Relaxed structures: Fm-3m Co2FeAl(110) on Pnma NiSi(001)

3 cells of Co2FeAl(110) on 4 of NiSi(001), with [1-1-2] along [010]; the film is strained by +4.5% and −3.7% in the plane and −0.5% along its normal. The learned potential PET-MAD placed the film on the substrate, for up to three pairs of terminations. DFT then relaxed up to 6 Å on each side of the interface, with the rest of the substrate held and the rest of the film rigid, and the same atoms of each slab alone.

The interface (18 Al, 36 Co, 18 Fe, 40 Ni and 40 Si atoms), relaxed in r2SCAN+rVV10:
152
Lattice="6.657 0 0 0 10.218 0 0 0 38.4" pbc="T T F"
Si 2.498 0.936 7.07
Si 5.826 0.936 7.07
Si 2.498 6.045 7.07
Si 5.826 6.045 7.07
Ni 0.832 2.421 7.486
Ni 4.16 2.421 7.486
Ni 0.832 7.53 7.486
Ni 4.16 7.53 7.486
Ni 0.833 5.022 8.149
Ni 4.161 5.022 8.149
Ni 0.833 10.131 8.149
Ni 4.161 10.131 8.149
Si 2.496 3.463 8.624
Si 5.825 3.463 8.624
Si 2.496 8.572 8.624
Si 5.825 8.572 8.624
Si 0.832 1.612 9.641
Si 4.161 1.612 9.641
Si 0.832 6.721 9.641
Si 4.161 6.721 9.641
Ni 2.496 0.024 10.196
Ni 5.825 0.024 10.196
Ni 2.496 5.133 10.196
Ni 5.825 5.133 10.196
Ni 2.496 2.599 10.857
Ni 5.825 2.599 10.857
Ni 2.496 7.708 10.857
Ni 5.825 7.708 10.857
Si 0.833 4.193 11.454
Si 4.161 4.193 11.454
Si 0.833 9.302 11.454
Si 4.161 9.302 11.454
Si 2.496 0.914 12.368
Si 5.825 0.914 12.368
Si 2.496 6.023 12.368
Si 5.825 6.023 12.368
Ni 0.832 2.513 12.957
Ni 4.161 2.513 12.957
Ni 0.832 7.622 12.957
Ni 4.161 7.622 12.957
Ni 0.832 5.068 13.639
Ni 4.161 5.068 13.639
Ni 0.832 10.177 13.639
Ni 4.161 10.177 13.639
Si 2.496 3.469 14.228
Si 5.825 3.469 14.228
Si 2.496 8.578 14.228
Si 5.825 8.578 14.228
Si 0.847 1.624 15.17
Si 4.153 1.632 15.162
Si 0.849 6.737 15.161
Si 4.158 6.747 15.162
Ni 5.822 5.154 15.748
Ni 2.509 0.018 15.808
Ni 5.818 0.037 15.754
Ni 2.514 5.133 15.793
Ni 2.502 2.566 16.419
Ni 5.831 2.608 16.393
Ni 2.499 7.675 16.418
Ni 5.842 7.713 16.392
Si 0.827 4.198 17.038
Si 4.182 4.176 17.048
Si 0.825 9.3 17.064
Si 4.176 9.263 17.065
Si 5.804 1.022 17.938
Si 5.818 6.157 17.972
Si 2.506 0.839 18.081
Si 2.522 5.927 18.064
Ni 0.976 2.502 18.518
Ni 4.035 2.487 18.543
Ni 1.018 7.591 18.544
Ni 3.981 7.607 18.602
Ni 4.361 5.032 19.235
Ni 0.67 5.069 19.206
Ni 0.618 10.211 19.221
Ni 4.37 10.113 19.25
Si 5.849 3.34 19.571
Si 2.496 3.783 19.627
Si 5.872 8.384 19.594
Si 2.435 8.99 19.645
Co 3.908 1.002 21.374
Al 6.208 1.668 21.445
Co 1.726 2.655 21.448
Co 3.965 6.089 21.398
Fe 6.216 6.835 21.438
Co 1.73 7.8 21.448
Fe 1.753 0.121 21.537
Fe 3.99 3.489 21.458
Co 6.161 4.362 21.503
Al 1.715 5.278 21.508
Al 4.002 8.635 21.525
Co 6.198 9.455 21.507
Al 2.863 1.825 23.449
Co 5.093 2.678 23.434
Co 2.861 4.348 23.437
Fe 2.864 6.926 23.436
Co 5.104 7.761 23.443
Fe 5.062 0.132 23.455
Co 0.639 0.961 23.462
Fe 0.64 3.515 23.463
Al 5.061 5.231 23.46
Co 0.628 6.091 23.46
Al 0.649 8.63 23.477
Co 2.864 9.493 23.48
Fe 1.754 0.117 25.472
Co 3.968 0.961 25.456
Al 6.189 1.825 25.465
Co 1.757 2.676 25.456
Fe 3.975 3.52 25.454
Co 6.191 4.372 25.451
Al 1.761 5.221 25.457
Co 3.976 6.091 25.452
Fe 6.194 6.928 25.469
Co 1.758 7.766 25.456
Al 3.981 8.621 25.46
Co 6.192 9.5 25.452
Fe 5.082 0.113 27.457
Co 0.644 0.964 27.457
Al 2.863 1.815 27.457
Co 5.082 2.667 27.457
Fe 0.644 3.518 27.457
Co 2.863 4.37 27.457
Al 5.082 5.221 27.457
Co 0.644 6.073 27.457
Fe 2.863 6.925 27.457
Co 5.082 7.776 27.457
Al 0.644 8.627 27.457
Co 2.863 9.479 27.457
Fe 1.753 0.113 29.443
Co 3.972 0.964 29.443
Al 6.191 1.815 29.443
Co 1.753 2.667 29.443
Fe 3.972 3.518 29.443
Co 6.191 4.37 29.443
Al 1.753 5.221 29.443
Co 3.972 6.073 29.443
Fe 6.191 6.925 29.443
Co 1.753 7.776 29.443
Al 3.972 8.627 29.443
Co 6.191 9.479 29.443
Fe 5.082 0.113 31.429
Co 0.644 0.964 31.429
Al 2.863 1.815 31.429
Co 5.082 2.667 31.429
Fe 0.644 3.518 31.429
Co 2.863 4.37 31.429
Al 5.082 5.221 31.429
Co 0.644 6.073 31.429
Fe 2.863 6.925 31.429
Co 5.082 7.776 31.429
Al 0.644 8.627 31.429
Co 2.863 9.479 31.429

The strained slab of Fm-3m Co2FeAl(110) alone (18 Al, 36 Co and 18 Fe atoms), relaxed in r2SCAN+rVV10:
72
Lattice="6.657 0 0 0 10.218 0 0 0 23.04" pbc="T T F"
Co 4.111 0.979 6.519
Al 6.336 1.845 6.467
Co 1.905 2.71 6.519
Co 6.33 4.385 6.519
Al 1.898 5.25 6.467
Co 4.123 6.116 6.519
Co 1.892 7.791 6.519
Al 4.117 8.656 6.467
Co 6.343 9.522 6.519
Fe 1.898 0.141 6.608
Fe 4.117 3.547 6.608
Fe 6.336 6.953 6.608
Fe 5.227 0.141 8.497
Co 0.784 0.991 8.511
Al 3.008 1.844 8.528
Co 5.231 2.697 8.511
Fe 0.788 3.547 8.497
Co 3.003 4.397 8.511
Al 5.227 5.25 8.528
Co 0.793 6.103 8.511
Fe 3.008 6.953 8.497
Co 5.222 7.803 8.511
Al 0.788 8.656 8.528
Co 3.012 9.509 8.511
Fe 1.898 0.141 10.519
Co 4.116 0.983 10.513
Al 6.336 1.844 10.522
Co 1.898 2.704 10.513
Fe 4.117 3.547 10.519
Co 6.335 4.389 10.513
Al 1.898 5.25 10.522
Co 4.117 6.11 10.513
Fe 6.336 6.953 10.519
Co 1.897 7.795 10.513
Al 4.117 8.656 10.522
Co 6.336 9.516 10.513
Fe 5.226 0.14 12.513
Co 0.788 0.992 12.513
Al 3.007 1.843 12.513
Co 5.226 2.695 12.513
Fe 0.788 3.546 12.513
Co 3.007 4.398 12.513
Al 5.226 5.249 12.513
Co 0.788 6.101 12.513
Fe 3.007 6.952 12.513
Co 5.226 7.804 12.513
Al 0.788 8.655 12.513
Co 3.007 9.507 12.513
Fe 1.897 0.14 14.499
Co 4.116 0.992 14.499
Al 6.335 1.843 14.499
Co 1.897 2.695 14.499
Fe 4.116 3.546 14.499
Co 6.335 4.398 14.499
Al 1.897 5.249 14.499
Co 4.116 6.101 14.499
Fe 6.335 6.952 14.499
Co 1.897 7.804 14.499
Al 4.116 8.655 14.499
Co 6.335 9.507 14.499
Fe 5.226 0.14 16.485
Co 0.788 0.992 16.485
Al 3.007 1.843 16.485
Co 5.226 2.695 16.485
Fe 0.788 3.546 16.485
Co 3.007 4.398 16.485
Al 5.226 5.249 16.485
Co 0.788 6.101 16.485
Fe 3.007 6.952 16.485
Co 5.226 7.804 16.485
Al 0.788 8.655 16.485
Co 3.007 9.507 16.485
